Relaxed structures from a DFT study of the reaction SiH2Cl2(g) → SiHCl2* + H* (dissociative adsorption) at neighbouring atoms of two dimers in one row (bare Ge and bare Ge) on clean Ge(001)-2×1

They can include metastable forms and reference structures, such as a clean host or a free molecule. Learned potentials proposed many of the starting structures, and made any amorphous part.

A slab (Cl2Ge112H34Si), relaxed in r2SCAN+rVV10 with the first 64 atoms held:
149
Lattice="16.001 0 0 0 16.001 0 0 0 27.5" pbc="T T F"
H 2 0.829 6
H 6 0.829 6
H 10.001 0.829 6
H 14.001 0.829 6
H 2 3.171 6
H 6 3.171 6
H 10.001 3.171 6
H 14.001 3.171 6
H 2 4.829 6
H 6 4.829 6
H 10.001 4.829 6
H 14.001 4.829 6
H 2 7.171 6
H 6 7.171 6
H 10.001 7.171 6
H 14.001 7.171 6
H 2 8.83 6
H 6 8.83 6
H 10.001 8.83 6
H 14.001 8.83 6
H 2 11.172 6
H 6 11.172 6
H 10.001 11.172 6
H 14.001 11.172 6
H 2 12.83 6
H 6 12.83 6
H 10.001 12.83 6
H 14.001 12.83 6
H 2 15.172 6
H 6 15.172 6
H 10.001 15.172 6
H 14.001 15.172 6
Ge 2 2 7
Ge 6 2 7
Ge 10.001 2 7
Ge 14.001 2 7
Ge 2 6 7
Ge 6 6 7
Ge 10.001 6 7
Ge 14.001 6 7
Ge 2 10.001 7
Ge 6 10.001 7
Ge 10.001 10.001 7
Ge 14.001 10.001 7
Ge 2 14.001 7
Ge 6 14.001 7
Ge 10.001 14.001 7
Ge 14.001 14.001 7
Ge 0 2 8.414
Ge 4 2 8.414
Ge 8.001 2 8.414
Ge 12.001 2 8.414
Ge 0 6 8.414
Ge 4 6 8.414
Ge 8.001 6 8.414
Ge 12.001 6 8.414
Ge 0 10.001 8.414
Ge 4 10.001 8.414
Ge 8.001 10.001 8.414
Ge 12.001 10.001 8.414
Ge 0 14.001 8.414
Ge 4 14.001 8.414
Ge 8.001 14.001 8.414
Ge 12.001 14.001 8.414
Ge 4.068 0 9.825
Ge 7.99 0 9.825
Ge 12.064 0 9.823
Ge 15.99 0 9.827
Ge 4.017 4.001 9.827
Ge 7.94 4.001 9.825
Ge 12.011 3.997 9.82
Ge 15.936 3.999 9.821
Ge 4.066 8.001 9.824
Ge 7.989 8.001 9.824
Ge 12.058 8.001 9.823
Ge 15.981 8 9.821
Ge 4.017 11.999 9.827
Ge 7.94 12.001 9.825
Ge 12.011 12.003 9.821
Ge 15.935 12.002 9.82
Ge 10.035 0.001 11.147
Ge 1.966 3.997 11.141
Ge 9.972 4.001 11.146
Ge 2.027 7.998 11.133
Ge 10.03 8.003 11.148
Ge 1.965 12.001 11.14
Ge 9.972 11.999 11.147
Ge 2.037 15.998 11.146
Ge 6.034 -0.001 11.332
Ge 14.031 0.001 11.329
Ge 5.975 4.003 11.334
Ge 13.966 3.996 11.321
Ge 6.033 8.002 11.332
Ge 14.025 8 11.325
Ge 5.975 11.998 11.335
Ge 13.966 12.007 11.32
Ge 1.999 2 12.536
Ge 10 2.001 12.537
Ge 1.989 6.001 12.525
Ge 9.992 5.998 12.529
Ge 1.986 9.995 12.521
Ge 9.989 10.005 12.538
Ge 2.001 13.996 12.537
Ge 10.002 14.001 12.533
Ge 6.005 2.001 12.792
Ge 13.993 2.001 12.788
Ge 6.011 6.005 12.798
Ge 13.98 5.993 12.776
Ge 6.012 9.998 12.801
Ge 13.981 10.009 12.774
Ge 6.007 14 12.795
Ge 13.998 14.002 12.789
Ge 3.917 1.867 14.128
Ge 11.91 1.875 14.134
Ge 0.08 2.126 14.124
Ge 8.088 2.135 14.136
Ge 0.063 5.854 14.108
Ge 8.112 5.881 14.124
Ge 3.905 6.115 14.112
Ge 11.905 6.139 14.121
Ge 3.899 9.882 14.101
Ge 11.909 9.868 14.121
Ge 0.063 10.149 14.108
Ge 8.107 10.131 14.137
Ge 0.084 13.871 14.126
Ge 8.093 13.87 14.133
Ge 3.918 14.129 14.132
Ge 11.914 14.134 14.129
Ge 0.985 -0.001 14.913
Ge 8.988 0.003 14.917
Ge 3.007 3.991 14.913
Ge 11.008 4.009 14.912
Ge 0.904 8.002 14.886
Ge 3.011 12.002 14.92
Ge 11.016 12.002 14.904
Ge 8.986 8.005 15.028
Ge 3.375 -0.001 15.741
Ge 11.379 0.002 15.743
Ge 0.613 3.998 15.736
Ge 8.622 4.012 15.743
H 6.024 7.891 15.74
Ge 3.29 8.004 15.662
Ge 0.615 11.999 15.743
Ge 8.635 12.002 15.749
Ge 11.427 8.004 15.759
Si 6.032 8.224 17.173
Cl 5.62 10.184 17.538
Cl 8.093 7.997 17.612
H 5.364 7.324 18.119

A slab (Cl2Ge112H34Si), relaxed in r2SCAN+rVV10 with the first 64 atoms held:
149
Lattice="16.001 0 0 0 16.001 0 0 0 27.5" pbc="T T F"
H 2 0.829 6
H 6 0.829 6
H 10.001 0.829 6
H 14.001 0.829 6
H 2 3.171 6
H 6 3.171 6
H 10.001 3.171 6
H 14.001 3.171 6
H 2 4.829 6
H 6 4.829 6
H 10.001 4.829 6
H 14.001 4.829 6
H 2 7.171 6
H 6 7.171 6
H 10.001 7.171 6
H 14.001 7.171 6
H 2 8.83 6
H 6 8.83 6
H 10.001 8.83 6
H 14.001 8.83 6
H 2 11.172 6
H 6 11.172 6
H 10.001 11.172 6
H 14.001 11.172 6
H 2 12.83 6
H 6 12.83 6
H 10.001 12.83 6
H 14.001 12.83 6
H 2 15.172 6
H 6 15.172 6
H 10.001 15.172 6
H 14.001 15.172 6
Ge 2 2 7
Ge 6 2 7
Ge 10.001 2 7
Ge 14.001 2 7
Ge 2 6 7
Ge 6 6 7
Ge 10.001 6 7
Ge 14.001 6 7
Ge 2 10.001 7
Ge 6 10.001 7
Ge 10.001 10.001 7
Ge 14.001 10.001 7
Ge 2 14.001 7
Ge 6 14.001 7
Ge 10.001 14.001 7
Ge 14.001 14.001 7
Ge 0 2 8.414
Ge 4 2 8.414
Ge 8.001 2 8.414
Ge 12.001 2 8.414
Ge 0 6 8.414
Ge 4 6 8.414
Ge 8.001 6 8.414
Ge 12.001 6 8.414
Ge 0 10.001 8.414
Ge 4 10.001 8.414
Ge 8.001 10.001 8.414
Ge 12.001 10.001 8.414
Ge 0 14.001 8.414
Ge 4 14.001 8.414
Ge 8.001 14.001 8.414
Ge 12.001 14.001 8.414
Ge 4.065 0 9.823
Ge 7.988 0 9.824
Ge 12.065 0 9.823
Ge 15.988 0.001 9.825
Ge 4.012 4 9.824
Ge 7.939 4.001 9.824
Ge 12.014 3.998 9.822
Ge 15.935 4.001 9.824
Ge 4.064 8.001 9.822
Ge 7.989 8.001 9.823
Ge 12.065 8.001 9.822
Ge 15.987 8.001 9.824
Ge 4.012 12.001 9.824
Ge 7.938 12 9.824
Ge 12.014 12.001 9.823
Ge 15.935 12.001 9.824
Ge 2.034 0.001 11.143
Ge 10.033 -0.001 11.144
Ge 1.965 4.001 11.143
Ge 9.973 3.997 11.143
Ge 2.033 8.002 11.141
Ge 10.035 7.997 11.141
Ge 1.965 12.001 11.143
Ge 9.971 11.996 11.144
Ge 6.031 0.001 11.329
Ge 14.03 0.002 11.33
Ge 5.97 4.001 11.327
Ge 13.968 4.002 11.331
Ge 6.03 8.001 11.326
Ge 14.029 8 11.329
Ge 5.969 12.002 11.327
Ge 13.968 12 11.331
Ge 1.999 2.001 12.534
Ge 9.999 1.997 12.536
Ge 1.998 6.002 12.532
Ge 9.997 5.995 12.525
Ge 1.995 10 12.533
Ge 9.998 9.997 12.53
Ge 1.999 14.001 12.532
Ge 10.001 13.998 12.529
Ge 6 2.002 12.789
Ge 13.997 2.002 12.791
Ge 6 6.002 12.786
Ge 13.99 6.003 12.794
Ge 5.996 10.002 12.786
Ge 13.991 9.998 12.792
Ge 5.997 14.002 12.789
Ge 13.999 14.002 12.79
Ge 3.914 1.872 14.127
Ge 11.91 1.875 14.132
Ge 0.084 2.13 14.127
Ge 8.083 2.139 14.131
Ge 0.082 5.87 14.125
Ge 8.096 5.875 14.1
Ge 3.914 6.13 14.124
Ge 11.9 6.142 14.132
Ge 3.91 9.87 14.124
Ge 11.904 9.859 14.133
Ge 0.081 10.128 14.127
Ge 8.091 10.134 14.104
Ge 0.085 13.872 14.127
Ge 8.087 13.883 14.12
Ge 3.912 14.131 14.128
Ge 11.912 14.136 14.127
Ge 0.986 0.001 14.914
Ge 8.985 0.01 14.917
Ge 3.013 4.002 14.912
Ge 11.003 4.008 14.906
Ge 0.983 7.999 14.916
Ge 3.01 11.999 14.912
Ge 11.017 12.001 14.901
Ge 8.945 8.004 14.972
Ge 3.377 0.001 15.742
Ge 11.376 0.003 15.744
Ge 0.623 4.001 15.741
Ge 8.616 4.02 15.733
Ge 3.377 7.998 15.736
Ge 0.621 11.999 15.738
Ge 8.631 12.004 15.712
Ge 11.376 8.001 15.775
H 5.975 10.105 16.661
Cl 7.491 7.799 17.505
Si 6.542 9.597 17.923
H 7.537 10.481 18.544
Cl 5.044 9.237 19.251

A slab (Cl2Ge112H34Si), relaxed in r2SCAN+rVV10 with the first 64 atoms held:
149
Lattice="16.001 0 0 0 16.001 0 0 0 27.5" pbc="T T F"
H 2 0.829 6
H 6 0.829 6
H 10.001 0.829 6
H 14.001 0.829 6
H 2 3.171 6
H 6 3.171 6
H 10.001 3.171 6
H 14.001 3.171 6
H 2 4.829 6
H 6 4.829 6
H 10.001 4.829 6
H 14.001 4.829 6
H 2 7.171 6
H 6 7.171 6
H 10.001 7.171 6
H 14.001 7.171 6
H 2 8.83 6
H 6 8.83 6
H 10.001 8.83 6
H 14.001 8.83 6
H 2 11.172 6
H 6 11.172 6
H 10.001 11.172 6
H 14.001 11.172 6
H 2 12.83 6
H 6 12.83 6
H 10.001 12.83 6
H 14.001 12.83 6
H 2 15.172 6
H 6 15.172 6
H 10.001 15.172 6
H 14.001 15.172 6
Ge 2 2 7
Ge 6 2 7
Ge 10.001 2 7
Ge 14.001 2 7
Ge 2 6 7
Ge 6 6 7
Ge 10.001 6 7
Ge 14.001 6 7
Ge 2 10.001 7
Ge 6 10.001 7
Ge 10.001 10.001 7
Ge 14.001 10.001 7
Ge 2 14.001 7
Ge 6 14.001 7
Ge 10.001 14.001 7
Ge 14.001 14.001 7
Ge 0 2 8.414
Ge 4 2 8.414
Ge 8.001 2 8.414
Ge 12.001 2 8.414
Ge 0 6 8.414
Ge 4 6 8.414
Ge 8.001 6 8.414
Ge 12.001 6 8.414
Ge 0 10.001 8.414
Ge 4 10.001 8.414
Ge 8.001 10.001 8.414
Ge 12.001 10.001 8.414
Ge 0 14.001 8.414
Ge 4 14.001 8.414
Ge 8.001 14.001 8.414
Ge 12.001 14.001 8.414
Ge 4.065 0 9.824
Ge 7.988 0 9.825
Ge 12.064 0 9.823
Ge 15.988 0 9.825
Ge 4.012 4 9.825
Ge 7.939 4 9.824
Ge 12.014 3.998 9.824
Ge 15.935 4.001 9.824
Ge 4.064 8.001 9.823
Ge 7.989 8.001 9.824
Ge 12.065 8 9.822
Ge 15.987 8.001 9.824
Ge 4.012 12.001 9.824
Ge 7.939 12.001 9.824
Ge 12.014 12.001 9.823
Ge 15.935 12.001 9.824
Ge 2.034 0.001 11.144
Ge 10.033 0 11.145
Ge 1.965 4 11.143
Ge 9.971 3.998 11.145
Ge 2.032 8 11.142
Ge 10.035 7.997 11.141
Ge 1.966 12 11.144
Ge 9.972 11.997 11.144
Ge 6.032 0.002 11.33
Ge 14.031 0.001 11.33
Ge 5.97 4.001 11.328
Ge 13.968 4.003 11.331
Ge 6.03 8.001 11.327
Ge 14.03 8 11.329
Ge 5.969 12.002 11.327
Ge 13.969 12 11.331
Ge 1.999 2 12.535
Ge 9.999 1.998 12.538
Ge 1.996 6 12.532
Ge 9.994 5.997 12.528
Ge 1.996 9.999 12.533
Ge 9.999 9.998 12.529
Ge 1.999 14 12.533
Ge 10.001 13.999 12.53
Ge 6 2.003 12.791
Ge 13.998 2.002 12.79
Ge 5.998 6.002 12.788
Ge 13.99 6.003 12.794
Ge 5.997 10.003 12.786
Ge 13.993 9.999 12.791
Ge 5.998 14.002 12.79
Ge 13.999 14.002 12.79
Ge 3.913 1.874 14.128
Ge 11.912 1.876 14.132
Ge 0.084 2.13 14.128
Ge 8.083 2.142 14.134
Ge 0.082 5.869 14.126
Ge 8.093 5.877 14.106
Ge 3.912 6.129 14.122
Ge 11.901 6.142 14.131
Ge 3.911 9.872 14.125
Ge 11.906 9.861 14.13
Ge 0.082 10.128 14.127
Ge 8.094 10.136 14.102
Ge 0.085 13.871 14.126
Ge 8.088 13.884 14.122
Ge 3.913 14.131 14.129
Ge 11.912 14.136 14.128
Ge 0.984 0 14.913
Ge 8.986 0.012 14.918
Ge 3.013 4.003 14.914
Ge 11.006 4.008 14.91
Ge 0.983 7.998 14.916
Ge 3.011 12.001 14.913
Ge 11.02 12 14.9
Ge 8.943 8.008 14.969
Ge 3.375 0.002 15.74
Ge 11.377 0.004 15.744
Ge 0.621 4.001 15.741
Ge 8.619 4.019 15.738
Ge 3.377 7.998 15.733
Ge 0.623 11.999 15.739
Ge 8.634 12.002 15.712
Ge 11.372 8.004 15.769
H 5.976 10.093 16.691
Cl 7.575 7.854 17.559
Si 6.54 9.606 17.964
H 7.482 10.532 18.606
Cl 5.035 9.178 19.263

A slab (Cl2Ge112H36Si), relaxed in r2SCAN+rVV10 with the first 64 atoms held:
151
Lattice="16.001 0 0 0 16.001 0 0 0 27.5" pbc="T T F"
H 2 0.829 6
H 6 0.829 6
H 10.001 0.829 6
H 14.001 0.829 6
H 2 3.171 6
H 6 3.171 6
H 10.001 3.171 6
H 14.001 3.171 6
H 2 4.829 6
H 6 4.829 6
H 10.001 4.829 6
H 14.001 4.829 6
H 2 7.171 6
H 6 7.171 6
H 10.001 7.171 6
H 14.001 7.171 6
H 2 8.83 6
H 6 8.83 6
H 10.001 8.83 6
H 14.001 8.83 6
H 2 11.172 6
H 6 11.172 6
H 10.001 11.172 6
H 14.001 11.172 6
H 2 12.83 6
H 6 12.83 6
H 10.001 12.83 6
H 14.001 12.83 6
H 2 15.172 6
H 6 15.172 6
H 10.001 15.172 6
H 14.001 15.172 6
Ge 2 2 7
Ge 6 2 7
Ge 10.001 2 7
Ge 14.001 2 7
Ge 2 6 7
Ge 6 6 7
Ge 10.001 6 7
Ge 14.001 6 7
Ge 2 10.001 7
Ge 6 10.001 7
Ge 10.001 10.001 7
Ge 14.001 10.001 7
Ge 2 14.001 7
Ge 6 14.001 7
Ge 10.001 14.001 7
Ge 14.001 14.001 7
Ge 0 2 8.414
Ge 4 2 8.414
Ge 8.001 2 8.414
Ge 12.001 2 8.414
Ge 0 6 8.414
Ge 4 6 8.414
Ge 8.001 6 8.414
Ge 12.001 6 8.414
Ge 0 10.001 8.414
Ge 4 10.001 8.414
Ge 8.001 10.001 8.414
Ge 12.001 10.001 8.414
Ge 0 14.001 8.414
Ge 4 14.001 8.414
Ge 8.001 14.001 8.414
Ge 12.001 14.001 8.414
Ge 4.056 0.002 9.821
Ge 7.985 0.004 9.82
Ge 12.061 0.002 9.824
Ge 15.983 0 9.828
Ge 4.019 4 9.828
Ge 7.943 3.999 9.826
Ge 12.014 3.996 9.823
Ge 15.942 4 9.822
Ge 4.06 8 9.824
Ge 7.981 7.999 9.819
Ge 12.052 8 9.821
Ge 15.985 8.001 9.826
Ge 4.014 12 9.826
Ge 7.954 12.001 9.823
Ge 12.022 12.002 9.82
Ge 15.941 12.002 9.824
Ge 2.028 -0.001 11.146
Ge 10.025 -0.001 11.142
Ge 1.971 4.001 11.145
Ge 9.975 3.997 11.15
Ge 2.03 8 11.147
Ge 10.019 7.997 11.138
Ge 1.969 11.999 11.148
Ge 9.987 11.994 11.143
Ge 6.025 0.009 11.319
Ge 5.977 4.009 11.336
Ge 13.973 3.995 11.324
Ge 6.026 7.994 11.328
Ge 14.019 8.006 11.324
Ge 5.982 11.994 11.319
Ge 13.975 12.007 11.331
Ge 14.025 15.996 11.337
Ge 1.999 2 12.533
Ge 10.003 1.994 12.546
Ge 2 5.999 12.537
Ge 9.967 5.995 12.514
Ge 2.001 9.999 12.538
Ge 10.006 9.993 12.503
Ge 2.001 14 12.537
Ge 10.044 14.005 12.505
Ge 5.995 2.002 12.791
Ge 14.004 2 12.794
Ge 6.016 6.002 12.807
Ge 14.014 6 12.776
Ge 5.994 10.001 12.783
Ge 14.004 10.002 12.789
Ge 5.977 14.003 12.763
Ge 13.989 14.002 12.808
Ge 8.094 13.995 14.04
Ge 3.91 1.875 14.13
Ge 11.921 1.86 14.145
Ge 0.09 2.127 14.132
Ge 8.077 2.152 14.142
Ge 0.089 5.871 14.135
Ge 8.124 5.916 14.118
Ge 11.904 6.031 14.071
Ge 3.918 6.137 14.13
Ge 3.914 9.872 14.13
Ge 8.119 9.99 14.05
Ge 11.881 9.998 14.067
Ge 0.088 10.133 14.135
Ge 0.087 13.868 14.132
Ge 3.912 14.132 14.133
Ge 11.88 14.102 14.119
Ge 9.038 0.059 14.939
Ge 3.015 4.009 14.916
Ge 10.957 3.957 14.937
Ge 0.989 8.003 14.92
Ge 3.025 12 14.928
Ge 0.99 15.997 14.916
Ge 8.709 7.976 15.318
Ge 11.203 8.013 15.34
Ge 8.796 12.003 15.288
Ge 11.291 12.032 15.302
Ge 3.382 0.004 15.747
Ge 0.623 3.998 15.747
Ge 8.576 4.035 15.737
Ge 3.381 8.005 15.748
Ge 11.423 15.977 15.744
Ge 0.627 12.002 15.754
H 8.192 8.001 16.764
H 11.768 7.991 16.769
H 11.763 11.994 16.767
Cl 5.875 11.364 17.294
Si 7.849 11.958 17.449
H 7.844 13.242 18.184
Cl 8.855 10.59 18.606

A slab (Cl2Ge112H34Si), relaxed in r2SCAN+rVV10 with the first 64 atoms held:
149
Lattice="16.001 0 0 0 16.001 0 0 0 27.5" pbc="T T F"
H 2 0.829 6
H 6 0.829 6
H 10.001 0.829 6
H 14.001 0.829 6
H 2 3.171 6
H 6 3.171 6
H 10.001 3.171 6
H 14.001 3.171 6
H 2 4.829 6
H 6 4.829 6
H 10.001 4.829 6
H 14.001 4.829 6
H 2 7.171 6
H 6 7.171 6
H 10.001 7.171 6
H 14.001 7.171 6
H 2 8.83 6
H 6 8.83 6
H 10.001 8.83 6
H 14.001 8.83 6
H 2 11.172 6
H 6 11.172 6
H 10.001 11.172 6
H 14.001 11.172 6
H 2 12.83 6
H 6 12.83 6
H 10.001 12.83 6
H 14.001 12.83 6
H 2 15.172 6
H 6 15.172 6
H 10.001 15.172 6
H 14.001 15.172 6
Ge 2 2 7
Ge 6 2 7
Ge 10.001 2 7
Ge 14.001 2 7
Ge 2 6 7
Ge 6 6 7
Ge 10.001 6 7
Ge 14.001 6 7
Ge 2 10.001 7
Ge 6 10.001 7
Ge 10.001 10.001 7
Ge 14.001 10.001 7
Ge 2 14.001 7
Ge 6 14.001 7
Ge 10.001 14.001 7
Ge 14.001 14.001 7
Ge 0 2 8.414
Ge 4 2 8.414
Ge 8.001 2 8.414
Ge 12.001 2 8.414
Ge 0 6 8.414
Ge 4 6 8.414
Ge 8.001 6 8.414
Ge 12.001 6 8.414
Ge 0 10.001 8.414
Ge 4 10.001 8.414
Ge 8.001 10.001 8.414
Ge 12.001 10.001 8.414
Ge 0 14.001 8.414
Ge 4 14.001 8.414
Ge 8.001 14.001 8.414
Ge 12.001 14.001 8.414
Ge 4.052 0.003 9.816
Ge 7.979 -0.001 9.82
Ge 12.065 0 9.82
Ge 15.987 0.002 9.821
Ge 4.015 4.002 9.829
Ge 7.941 4.001 9.83
Ge 12.011 3.996 9.827
Ge 15.936 4.002 9.826
Ge 4.063 7.999 9.821
Ge 7.992 8.003 9.833
Ge 12.064 8.001 9.824
Ge 15.991 8 9.825
Ge 4.011 11.999 9.824
Ge 7.943 12 9.821
Ge 12.024 12.001 9.819
Ge 15.94 12 9.823
Ge 2.027 0.001 11.145
Ge 10.029 0.008 11.132
Ge 1.966 4.001 11.146
Ge 2.035 7.997 11.145
Ge 1.968 11.996 11.148
Ge 9.983 11.98 11.134
Ge 9.973 4.001 11.157
Ge 10.044 7.98 11.158
Ge 6.015 0.017 11.313
Ge 14.032 0.011 11.326
Ge 5.973 4.016 11.337
Ge 13.966 4.006 11.332
Ge 6.024 7.99 11.328
Ge 14.033 7.991 11.325
Ge 5.974 11.992 11.322
Ge 13.972 11.996 11.331
Ge 1.994 2 12.536
Ge 10.002 1.986 12.54
Ge 1.997 5.999 12.54
Ge 1.998 9.996 12.538
Ge 9.975 10 12.529
Ge 1.996 14 12.531
Ge 10.006 13.993 12.491
Ge 9.969 5.984 12.554
Ge 5.949 14.012 12.749
Ge 5.987 2.008 12.787
Ge 13.995 2.006 12.793
Ge 6.02 6.007 12.818
Ge 13.978 6.003 12.802
Ge 5.979 9.992 12.781
Ge 13.999 9.99 12.788
Ge 14.016 14.009 12.778
Ge 8.053 14.018 14.028
Ge 3.905 1.88 14.13
Ge 11.906 1.898 14.134
Ge 0.08 2.138 14.132
Ge 8.068 2.173 14.128
Ge 0.076 5.875 14.127
Ge 8.12 5.951 14.142
Ge 3.917 6.14 14.133
Ge 11.89 6.158 14.144
Ge 11.906 9.801 14.119
Ge 3.907 9.867 14.133
Ge 8.082 9.924 14.071
Ge 0.083 10.127 14.131
Ge 0.091 13.877 14.13
Ge 3.898 14.134 14.133
Ge 11.916 14.175 14.092
Ge 0.983 0.01 14.918
Ge 9 0.076 14.937
Ge 3.01 4.014 14.916
Ge 10.983 4.032 14.905
Ge 0.982 7.999 14.921
Ge 3.019 11.998 14.922
Ge 11.209 11.991 14.892
Ge 8.732 11.993 15.224
Ge 8.795 7.971 15.379
Ge 3.376 0.008 15.747
Ge 11.397 0.014 15.748
Ge 0.619 4.008 15.744
Ge 8.606 4.044 15.72
Ge 0.621 12.002 15.746
Ge 3.375 8.004 15.754
Ge 11.344 7.996 15.795
H 8.059 8.006 16.734
Cl 5.933 11.508 17.344
Si 7.924 12.047 17.44
H 7.976 13.368 18.104
Cl 8.931 10.712 18.626

A slab (Cl2Ge112H34Si), relaxed in r2SCAN+rVV10 with the first 64 atoms held:
149
Lattice="16.001 0 0 0 16.001 0 0 0 27.5" pbc="T T F"
H 2 0.829 6
H 6 0.829 6
H 10.001 0.829 6
H 14.001 0.829 6
H 2 3.171 6
H 6 3.171 6
H 10.001 3.171 6
H 14.001 3.171 6
H 2 4.829 6
H 6 4.829 6
H 10.001 4.829 6
H 14.001 4.829 6
H 2 7.171 6
H 6 7.171 6
H 10.001 7.171 6
H 14.001 7.171 6
H 2 8.83 6
H 6 8.83 6
H 10.001 8.83 6
H 14.001 8.83 6
H 2 11.172 6
H 6 11.172 6
H 10.001 11.172 6
H 14.001 11.172 6
H 2 12.83 6
H 6 12.83 6
H 10.001 12.83 6
H 14.001 12.83 6
H 2 15.172 6
H 6 15.172 6
H 10.001 15.172 6
H 14.001 15.172 6
Ge 2 2 7
Ge 6 2 7
Ge 10.001 2 7
Ge 14.001 2 7
Ge 2 6 7
Ge 6 6 7
Ge 10.001 6 7
Ge 14.001 6 7
Ge 2 10.001 7
Ge 6 10.001 7
Ge 10.001 10.001 7
Ge 14.001 10.001 7
Ge 2 14.001 7
Ge 6 14.001 7
Ge 10.001 14.001 7
Ge 14.001 14.001 7
Ge 0 2 8.414
Ge 4 2 8.414
Ge 8.001 2 8.414
Ge 12.001 2 8.414
Ge 0 6 8.414
Ge 4 6 8.414
Ge 8.001 6 8.414
Ge 12.001 6 8.414
Ge 0 10.001 8.414
Ge 4 10.001 8.414
Ge 8.001 10.001 8.414
Ge 12.001 10.001 8.414
Ge 0 14.001 8.414
Ge 4 14.001 8.414
Ge 8.001 14.001 8.414
Ge 12.001 14.001 8.414
Ge 4.052 0.003 9.816
Ge 7.98 -0.001 9.82
Ge 12.065 0 9.82
Ge 15.987 0.002 9.821
Ge 4.015 4.002 9.829
Ge 7.942 4 9.83
Ge 12.01 3.996 9.828
Ge 15.934 4.002 9.826
Ge 4.064 7.999 9.821
Ge 7.993 8.003 9.833
Ge 12.064 8.001 9.824
Ge 15.991 8 9.825
Ge 4.011 11.999 9.823
Ge 7.944 12 9.821
Ge 12.024 12.001 9.819
Ge 15.94 12 9.824
Ge 2.027 0.002 11.145
Ge 10.029 0.006 11.133
Ge 1.965 4.002 11.146
Ge 2.035 7.998 11.145
Ge 1.968 11.998 11.148
Ge 9.983 11.978 11.134
Ge 9.972 3.999 11.159
Ge 10.044 7.978 11.159
Ge 6.016 0.018 11.313
Ge 14.032 0.01 11.325
Ge 5.973 4.016 11.337
Ge 13.965 4.005 11.332
Ge 6.025 7.99 11.328
Ge 14.033 7.992 11.324
Ge 5.974 11.992 11.321
Ge 13.972 11.996 11.331
Ge 1.995 2.001 12.535
Ge 10.001 1.983 12.543
Ge 1.998 6.001 12.54
Ge 1.999 9.998 12.537
Ge 9.978 9.999 12.53
Ge 1.997 14.002 12.531
Ge 10.006 13.99 12.492
Ge 9.97 5.983 12.555
Ge 5.949 14.012 12.749
Ge 5.988 2.009 12.787
Ge 13.994 2.005 12.793
Ge 6.022 6.006 12.818
Ge 13.977 6.003 12.801
Ge 5.98 9.993 12.781
Ge 13.999 9.989 12.787
Ge 14.015 14.009 12.777
Ge 8.054 14.022 14.029
Ge 3.905 1.88 14.129
Ge 11.907 1.898 14.135
Ge 0.08 2.134 14.13
Ge 8.067 2.177 14.132
Ge 0.075 5.872 14.126
Ge 8.121 5.952 14.142
Ge 3.918 6.14 14.132
Ge 11.89 6.16 14.145
Ge 11.908 9.8 14.12
Ge 3.908 9.869 14.134
Ge 8.084 9.927 14.072
Ge 0.084 10.125 14.128
Ge 0.089 13.875 14.129
Ge 3.898 14.136 14.134
Ge 11.917 14.174 14.091
Ge 0.983 0.007 14.916
Ge 8.999 0.081 14.941
Ge 3.011 4.014 14.916
Ge 10.985 4.033 14.904
Ge 0.983 7.996 14.918
Ge 3.016 11.998 14.92
Ge 11.213 11.989 14.891
Ge 8.735 11.997 15.223
Ge 8.795 7.974 15.378
Ge 3.375 0.009 15.747
Ge 11.398 0.013 15.748
Ge 0.619 4.005 15.741
Ge 8.608 4.047 15.721
Ge 0.619 11.999 15.743
Ge 3.375 8.003 15.753
Ge 11.342 7.998 15.798
H 8.058 8.005 16.733
Cl 5.986 11.439 17.396
Si 7.969 12.007 17.455
H 8.021 13.314 18.146
Cl 9.03 10.659 18.579
